Relaxed structures: amorphous Nb54Ti30Si16 oxide

A learned potential made each cell by melting and quenching, and DFT then relaxed it at 0 K.

A cell of the glass, with its volume free (Nb16O68Si5Ti9), relaxed in r2SCAN+rVV10:
98
Lattice="11.1445 0 0 0 11.1445 0 0 0 11.1445" pbc="T T T"
O 0.524 6.468 0.132
O 2.681 0.716 0.289
Ti 0.983 1.719 0.278
O 1.141 3.479 0.351
O 6.504 7.897 0.379
Nb 1.14 8.249 0.372
O 7.366 1.798 0.473
Ti 4.469 7.348 0.544
O 4.403 9.2 0.483
O 10.677 9.315 0.513
O 8.008 10.019 0.585
Ti 1.759 5.182 0.692
O 2.76 7.107 1.01
O 5.438 0.114 1.118
O 3.712 4.785 1.138
Si 9.27 9.252 1.294
Ti 3.615 10.837 1.33
Nb 7.37 6.419 1.432
O 8.861 7.694 1.471
O 6.715 4.567 1.604
O 2.193 9.532 1.847
O 0.699 1.357 2.138
Ti 6.686 1.39 2.086
O 5.4 6.63 2.111
O 5.172 2.57 2.376
Nb 5.008 4.664 2.426
O 1.157 5.18 2.473
O 9.575 9.967 2.773
O 3.305 0.565 3.064
O 0.933 7.743 3.139
O 7.021 10.785 3.078
O 7.995 6.157 3.244
O 7.766 2.246 3.255
Si 1.981 8.96 3.363
Ti 1.333 0.911 3.669
O 3.558 4.015 3.686
Si 0.872 6.192 3.673
Nb 4.165 2.12 4.042
O 1.237 10.191 4.148
O 3.289 8.492 4.174
Nb 8.325 10.201 4.179
O 10.541 6.058 4.332
O 5.849 4.803 4.355
O 2.206 2.232 4.563
O 7.956 8.426 4.583
O 5.704 1.418 4.666
O 1.985 5.939 4.853
Nb 8.852 6.666 4.86
O 0.001 1.038 5.094
Ti 7.599 2.155 5.072
O 8.165 0.492 5.428
O 9.209 2.932 5.466
Nb 2.348 4.104 5.489
O 0.543 3.604 5.752
O 4.06 3.063 5.91
O 7.909 5.437 5.863
O 4.585 6.418 5.926
Si 10.632 2.376 5.952
O 10.01 9.89 6.048
Nb 3.484 7.931 6.072
Nb 6.071 5.096 6.17
O 1.562 8.657 6.213
Nb 0.698 10.272 6.209
O 2.367 0.303 6.497
O 6.611 3.205 6.47
O 9.409 7.483 6.559
O 4.608 9.224 6.659
O 7.206 9.562 7.149
O 2.49 4.701 7.212
O 5.666 0.753 7.33
O 10.599 1.879 7.485
Nb 8.859 8.975 7.591
Nb 5.147 2.503 7.737
O 6.56 6.425 7.793
O 4.973 4.53 7.904
O 2.987 7.309 7.872
Ti 5.557 10.174 8.042
O 0.665 10.612 8.09
Nb 2.451 0.478 8.359
O 3.41 2.136 8.36
Nb 3.505 5.68 8.599
O 9.474 10.357 8.793
O 3.843 10.535 8.865
Nb 10.293 0.862 9.099
O 8.493 7.941 9.141
O 8.568 1.719 9.221
O 6.09 2.582 9.381
O 5.964 8.892 9.389
O 1.139 1.425 9.485
Nb 6.85 7.041 9.483
O 6.527 0.049 9.758
O 2.474 5.191 9.947
Si 7.179 1.55 10.019
O 4.813 6.535 10.021
O 1.785 8.829 10.038
O 7.652 5.836 10.712
O 10.434 1.108 10.98
Ti 6.274 9.86 11.127

A cell of the glass, with its volume free (Nb16O68Si5Ti9), relaxed in r2SCAN+rVV10:
98
Lattice="11.2327 0 0 0 11.2327 0 0 0 11.2327" pbc="T T T"
O 2.291 0.006 0.054
Si 6.191 4.993 0.11
Nb 10.231 6.899 0.281
O 7.167 7.801 0.49
Ti 0.691 9.931 0.607
O 5.692 0.37 0.92
O 2.491 9.002 0.936
Nb 3.931 10.513 0.916
O 5.306 6.06 0.995
O 7.202 4.175 1.087
O 11.068 8.338 1.132
O 4.913 8.838 1.142
Nb 3.521 7.325 1.192
O 9.563 5.576 1.48
O 11.138 11.147 1.759
Nb 6.392 7.555 2.107
O 2.14 6.574 2.2
Nb 8.26 4.62 2.613
O 3.777 11.047 2.685
O 8.836 10.777 3.012
Si 10.292 0.239 3.115
O 7.265 6.056 3.071
O 4.656 7.307 3.057
O 7.372 8.746 3.083
O 10.005 1.816 3.488
O 7.587 3.123 3.623
Si 1.608 7.17 3.638
O 1.604 8.792 3.571
O 0.117 6.617 3.838
Si 7.732 10.074 3.947
O 6.318 10.852 3.984
O 9.59 4.45 4.165
Ti 4.549 10.872 4.403
O 11.064 10.855 4.406
O 2.646 6.723 4.787
Nb 8.866 2.429 4.933
Ti 1.306 9.989 4.911
O 4.203 9.17 5.025
O 2.533 0.098 5.14
Ti 10.41 5.799 5.124
Nb 4.471 7.256 5.15
O 5.056 5.245 5.153
O 4.656 1.167 5.441
O 6.382 7.543 5.42
O 8.267 9.508 5.397
O 8.665 0.731 5.518
O 9.23 7.005 5.665
O 6.841 2.409 6.071
O 1.708 2.691 6.193
Nb 5.954 4.124 6.304
Ti 2.969 1.406 6.401
O 10.136 2.884 6.373
Ti 7.816 7.812 6.419
O 7.696 4.796 6.497
O 0.313 5.626 6.516
O 1.046 9.201 6.472
O 6.372 10.788 6.742
O 4.214 7.13 7.038
Ti 8.379 10.671 7.007
O 4.406 2.871 7.146
Ti 5.846 1.125 7.151
Nb 0.328 2.519 7.591
O 10.17 10.565 7.571
O 3.993 0.398 7.738
O 1.489 0.913 7.886
O 7.922 9.1 7.928
O 7.417 6.858 8.022
O 7.949 0.888 8.138
O 5.872 4.558 8.16
O 10.639 7.802 8.205
Nb 0.236 9.408 8.228
Nb 0.151 5.898 8.402
Ti 7.79 5 8.461
O 9.632 5.405 8.515
O 1.837 7.13 8.474
O 0.791 4.006 8.552
O 3.412 4.935 8.759
Nb 3.597 6.772 8.783
O 2.156 9.759 8.83
O 10.331 1.813 8.969
O 5.738 1.681 9.145
Nb 4.376 3.295 9.121
O 8.151 3.332 9.065
Si 8.745 1.847 9.223
Nb 2.844 0.155 9.281
O 5.303 7.769 9.45
Nb 7.145 7.997 9.645
O 3.027 2.188 9.654
O 7.022 9.907 10.133
O 7.072 5.728 10.18
O 0.032 9.925 10.193
O 4.48 10.785 10.176
O 9.067 7.597 10.291
O 0.242 6.106 10.436
Nb 6.458 0.388 10.487
O 8.16 1.259 10.647
O 5.147 3.913 10.732
O 3.205 6.71 10.767

A cell of the glass, with its volume free (Nb16O68Si5Ti9), relaxed in r2SCAN+rVV10:
98
Lattice="11.079 0 0 0 11.079 0 0 0 11.079" pbc="T T T"
Nb 3.269 8.904 0.001
O 9.207 2.091 0.137
Nb 10.597 5.578 0.097
O 9.353 9.509 0.397
Nb 2.556 1.402 0.451
Nb 3.088 5.552 0.591
O 8.853 4.677 0.734
O 2.707 10.743 0.829
O 2.674 3.545 0.965
O 2.078 7.879 1.381
O 11.071 3.594 1.506
O 4.526 9.353 1.613
O 4.346 6.256 1.829
Nb 9.44 2.628 1.889
O 10.558 6.228 1.932
O 7.432 2.569 2.131
O 1.741 1.622 2.191
O 6.887 5.712 2.244
O 7.261 10.03 2.183
O 1.964 5.415 2.414
Nb 9.186 9.325 2.351
Ti 8.605 5.75 2.466
O 8.517 7.694 2.453
O 9.789 1.039 2.746
Nb 1.639 3.445 2.681
Nb 1.129 7.288 2.831
O 10.972 8.746 2.774
Nb 5.632 9.82 2.942
O 5.465 0.777 3.223
Ti 5.39 6.168 3.205
O 9.101 4.129 3.324
O 5.684 7.947 3.526
Nb 6.492 2.279 3.675
O 5.68 4.152 3.822
O 2.902 3.254 4.146
O 0.298 3.373 4.139
O 2.448 7.921 4.068
O 9.068 10.027 4.182
O 0.445 6.144 4.509
O 7.968 1.707 4.643
O 3.888 5.841 4.582
O 8.712 6.108 4.583
Ti 9.525 0.57 4.672
O 0.319 0.688 4.833
Nb 10.355 4.785 4.838
Ti 4.264 3.922 5.067
O 5.456 10.085 5.122
Si 3.169 7.163 5.326
O 5.342 2.357 5.516
O 7.317 8.253 5.46
O 3.192 0.861 5.629
Si 8.424 7.137 5.831
O 4.503 7.82 5.922
Si 5.835 8.705 5.976
Ti 5.019 0.623 6.18
Nb 1.467 1.095 6.213
O 9.886 7.691 6.271
O 2.058 7.223 6.518
O 9.486 0.48 6.59
O 10.371 4.338 6.606
O 3.989 4.495 6.747
O 6.816 0.49 6.981
O 7.723 6.293 7.014
O 1.093 2.607 7.219
Ti 0.358 7.54 7.261
O 1.273 10.781 7.447
O 5.958 8.938 7.552
O 4.43 0.134 7.802
Nb 8.361 0.599 8.044
O 0.223 6.076 8.143
Ti 0.525 4.21 8.186
O 8.54 2.423 8.537
O 5.591 6 8.531
Si 7.183 6.34 8.542
Nb 4.205 4.636 8.621
O 10.8 8.741 8.6
O 4.965 2.909 8.677
O 2.272 4.501 8.713
Ti 5.729 10.28 8.755
O 7.81 10.009 8.915
O 7.941 5.087 9.235
Ti 0.733 10.675 9.177
O 7.739 7.638 9.338
O 9.999 10.949 9.282
O 6.447 0.831 9.54
O 10.505 4.084 9.711
Nb 9.21 8.865 9.718
Si 5.57 2.108 9.989
O 1.822 9.412 9.978
O 1.406 1.121 10.059
Nb 8.412 3.5 10.081
O 4.724 9.567 10.057
O 3.492 7.131 10.496
O 9.949 7.107 10.456
O 6.665 3.121 10.638
O 4.301 4.673 10.559
O 1.321 5.711 10.916
O 4.367 1.675 10.961

A cell of the glass, with its volume free (Nb16O68Si5Ti9), relaxed in r2SCAN+rVV10:
98
Lattice="11.0884 0 0 0 11.0884 0 0 0 11.0884" pbc="T T T"
O 7.898 1.675 0.079
O 9.24 10.086 0.145
Si 1.515 2.229 0.151
O 6.012 8.201 0.227
O 3.646 9.608 0.187
Ti 9.485 0.796 0.288
O 0.722 9.895 0.354
O 0.062 1.608 0.666
Si 10.409 9.12 0.749
Si 4.628 8.586 0.95
O 5.602 0.556 1.249
O 3.794 7.264 1.446
O 2.044 2.717 1.603
Nb 6.836 5.4 1.695
O 9.045 0.447 2.21
O 8.598 5.265 2.187
O 10.268 9.073 2.362
O 4.939 9.229 2.411
O 10.34 3.201 2.622
O 6.053 4 2.593
Ti 0.707 2.111 2.721
O 6.054 6.679 2.673
Nb 4.784 0.147 2.904
O 2.943 10.986 2.912
O 0.503 0.254 3.251
O 4.684 1.954 3.406
Nb 4.115 7.324 3.356
Nb 9.646 10.506 3.565
Nb 10.086 4.779 3.682
O 0.695 5.385 3.769
O 2.548 8.408 3.77
O 3.416 5.726 3.884
O 1.497 2.842 4.164
Nb 1.78 10.067 4.172
Nb 5.399 3.425 4.381
O 5.665 10.643 4.424
O 8.212 9.66 4.485
O 9.21 6.298 4.57
O 9.679 1.022 4.77
Ti 2.179 4.42 4.779
O 5.227 8.015 4.829
O 11.083 9.477 4.916
O 6.706 2.402 5.179
O 10.094 3.688 5.237
O 3.809 3.563 5.267
O 5.866 5.26 5.296
Ti 6.644 9.48 5.443
O 2.524 10.583 5.72
Si 8.734 6.686 6.035
O 7.387 7.592 6.065
Nb 10.409 1.972 6.154
O 1.046 1.468 6.359
Nb 5.55 6.693 6.373
O 1.688 4.554 6.48
O 6.966 10.926 6.624
Ti 10.948 8.992 6.71
O 3.737 6.767 6.781
O 4.49 0.792 6.934
Ti 7.009 1.776 6.921
O 8.45 5.303 6.858
O 9.833 7.533 6.9
O 1.433 8.309 7.043
O 10.206 10.967 7.019
O 8.702 2.365 7.212
O 5.605 8.917 7.207
Ti 2.655 0.657 7.317
O 5.932 3.252 7.526
O 10.931 3.366 7.974
O 2.67 2.32 8.075
Nb 5.395 10.588 8.064
O 6.061 5.994 8.158
Nb 9.187 4.288 8.259
Nb 1.766 3.919 8.351
Nb 2.66 7.336 8.373
O 6.573 1.119 8.644
O 3.456 10.421 8.567
Si 10.585 10.882 8.591
O 10.348 9.245 8.722
O 1.127 11.038 8.653
O 3.8 4.466 8.824
O 1.686 5.867 8.806
Nb 5.573 4.195 9.041
O 9.954 5.787 9.092
O 7.819 3.915 9.344
O 4.311 7.459 9.361
Ti 9.605 7.569 9.361
O 7.843 7.698 9.352
O 9.854 0.837 9.531
O 1.818 8.482 9.582
Ti 6.106 7.157 9.834
O 5.716 10.461 9.941
O 1.36 3.422 10.177
Nb 2.208 10.23 10.278
O 5.337 2.763 10.379
Nb 6.215 1.147 10.641
O 2.446 1.006 10.731
O 6.22 5.539 10.823
O 10.22 7.702 11.074

A cell of the glass, with its volume free (Nb18O71Si4Ti9), relaxed in r2SCAN+rVV10:
102
Lattice="11.5484 0 0 0 11.5484 0 0 0 11.5484" pbc="T T T"
O 0.6 0.63 0.001
O 0.005 3.413 0.233
Nb 8.962 9.517 0.277
O 2.751 7.954 0.432
O 4.484 5.828 0.66
Si 10.941 6.605 0.759
O 10.011 7.994 0.811
O 5.46 8.562 0.82
O 9.99 5.324 0.903
O 4.916 0.807 1.017
Nb 9.722 3.401 0.954
Ti 4.159 7.435 1.353
O 10.588 10.432 1.405
O 7.933 10.132 1.627
Ti 6.425 11.415 1.656
Ti 0.008 0.399 1.818
O 10.345 1.753 1.76
O 1.659 1.928 1.897
O 0.312 7.028 2.041
O 7.369 1.296 2.158
O 8.578 3.632 2.456
Nb 11.353 8.878 2.525
O 1.219 10.525 2.546
O 3.692 7.275 3.138
O 5.625 10.609 3.107
Si 7.706 2.489 3.207
Si 2.229 2.367 3.383
O 3.655 3.127 3.374
O 10.031 8.825 3.589
O 6.365 3.165 3.759
O 11.099 0.209 3.895
O 1.118 3.313 4.143
O 1.07 8.686 4.149
O 2.372 0.948 4.216
O 6.504 8.108 4.331
O 8.574 1.841 4.411
Nb 1.826 10.701 4.427
O 8.119 10.724 4.549
Nb 2.645 7.678 4.568
O 3.34 9.68 4.56
Nb 6.436 10.04 4.688
Nb 4.899 3.817 4.761
O 5.247 5.615 4.849
O 1.537 6.145 4.755
Nb 9.672 0.432 5.017
Nb 1.435 4.474 5.669
O 3.125 3.89 5.794
Ti 5.803 7.258 5.774
O 5.769 11.496 5.867
O 1.099 10.458 6.149
O 3.655 7.44 6.166
O 10.422 1.57 6.332
O 5.488 3.16 6.389
O 5.738 9.078 6.395
O 9.723 10.676 6.463
O 0.112 3.89 6.878
O 7.103 6.839 6.946
O 1.563 1.568 7.251
O 1.908 5.692 7.343
O 3.414 9.979 7.363
Nb 5.1 10.72 7.463
O 4.758 5.654 7.689
Nb 11.336 2.247 7.851
Ti 1.6 9.89 7.855
Ti 3.128 6.65 7.985
Nb 5.225 3.947 8.208
O 8.759 8.894 8.3
Nb 9.577 10.577 8.284
O 3.567 3.125 8.371
O 7.137 3.535 8.37
O 4.376 0.645 8.517
O 11.36 9.711 8.504
O 8.321 0.577 8.554
Ti 2.668 1.554 8.664
Nb 7.542 7.456 8.733
O 2.054 8.164 8.668
O 10.933 0.535 8.807
O 9.798 2.932 8.8
O 6.259 10.147 8.79
O 1.818 11.204 9.133
Nb 8.089 2.283 9.339
O 8.369 6.134 9.431
O 1.113 2.482 9.549
O 5.688 7.653 9.491
O 3.072 6.202 9.926
O 6.268 1.753 10.094
O 5.071 4.412 10.099
Ti 0.249 10.925 10.193
Ti 1.646 7.752 10.525
O 4.206 10.289 10.473
O 9.775 10.58 10.468
Nb 5.726 9.208 10.581
Nb 4.926 0.615 10.711
O 3.176 1.488 10.673
O 7.748 8.634 10.691
Si 3.859 5.112 10.888
O 0.795 9.315 10.901
O 0.31 6.596 10.964
O 8.616 2.773 11.175
O 6.533 10.947 11.296
Nb 1.599 2.56 11.435
O 2.737 4.056 11.447

A cell of the glass, with its volume free (Nb16O68Si5Ti9), relaxed in r2SCAN+rVV10:
98
Lattice="11.1362 0 0 0 11.1362 0 0 0 11.1362" pbc="T T T"
Ti 9.742 2.914 0.009
O 4.708 7.137 0.341
O 6.527 0.098 0.412
O 8.019 2.52 0.482
O 2.443 4.719 0.629
Si 0.873 5.151 0.626
O 10.234 8.467 0.822
O 10.107 1.129 0.907
Nb 6.337 3.963 0.893
O 10.956 3.956 0.968
Ti 8.106 0.576 1.14
O 2.354 9.704 1.316
O 0.693 6.444 1.57
O 3.987 0.531 1.792
O 5.281 5.085 1.836
O 5.932 2.371 1.887
O 7.851 4.565 2.142
Si 10.833 7.628 2.054
O 4.804 9.09 2.078
Nb 5.017 7.207 2.193
Si 3.577 10.155 2.264
O 8.168 10.223 2.31
Si 5.023 1.362 2.696
O 9.533 6.866 2.7
O 6.8 7.154 2.732
O 8.561 1.409 3.051
O 0.391 8.514 3.212
Nb 8.125 5.894 3.345
O 5.955 0.319 3.544
O 3.824 6.886 3.576
O 4.22 2.165 3.861
O 3.536 10.274 3.919
Nb 7.856 10.627 4.107
O 9.212 4.519 4.427
Nb 8.485 2.587 4.489
O 6.741 3.177 4.617
O 4.214 4.709 4.801
O 7.139 5.947 5.038
Ti 0.624 8.507 5.017
O 6.43 9.571 5.02
O 9.208 9.745 4.982
O 10.604 6.803 5.099
Ti 4.883 10.677 5.09
O 1.316 10.274 5.337
Nb 4.874 3.082 5.386
O 7.906 0.967 5.456
O 0.904 4.333 5.519
Nb 3.551 6.386 5.519
O 2.107 7.599 5.452
O 9.859 2.575 5.841
Nb 10.454 5.202 5.945
O 5.415 1.159 6.102
O 5.091 7.123 6.297
O 3.283 2.693 6.396
O 7.901 7.995 6.644
O 4.568 9.72 6.64
O 11.029 8.931 6.802
O 5.901 4.091 6.929
O 2.786 5.309 6.882
Nb 6.948 5.611 6.853
O 0.98 1.65 7.139
Nb 1.822 3.58 7.135
Nb 9.185 9.32 7.094
Nb 0.889 10.843 7.051
O 8.7 5.091 7.206
Nb 6.067 8.693 7.199
Ti 6.886 0.99 7.337
O 10.095 0.098 7.389
O 7.39 10.341 7.372
O 10.923 6.286 7.525
Ti 10.05 2.085 7.631
O 11 3.791 7.831
O 8.232 2.073 7.86
O 6.513 6.839 8.28
O 1.98 10.283 8.363
O 5.892 0.86 8.854
O 2.45 3.566 8.949
O 9.289 9 8.873
O 5.742 9.074 9.01
Nb 10.229 5.524 9.09
O 4.357 5.822 9.399
O 10.335 1.633 9.667
O 9.297 4.025 9.809
O 9.286 6.793 9.994
Ti 5.614 10.695 10.048
O 2.177 8.037 10.105
Nb 3.532 4.456 10.2
O 0.618 5.517 10.178
Ti 5.989 6.878 10.166
O 3.891 10.597 10.345
Nb 2.172 9.707 10.462
O 0.391 10.472 10.451
Si 10.308 0.303 10.642
O 4.939 3.386 10.714
O 6.767 5.373 10.714
Ti 8.921 8.528 10.665
O 8.877 10.627 10.745
O 7.221 8.137 10.96
